Relaxed crystal structures

NaAu3S2 (R-3m), relaxed in r2SCAN+rVV10:
{"group": "R-3m", "cell": {"a": 6.602, "c": 12.007}, "sites": [["Na", "3a", 0, 0, 0], ["Au", "9e", 0.5, 0, 0], ["S", "6c", 0, 0, 0.2262]]}

LiAu3S2 (R-3m), relaxed in r2SCAN+rVV10:
{"group": "R-3m", "cell": {"a": 6.72, "c": 10.698}, "sites": [["Li", "3a", 0, 0, 0], ["Au", "9e", 0.5, 0, 0], ["S", "6c", 0, 0, 0.2193]]}
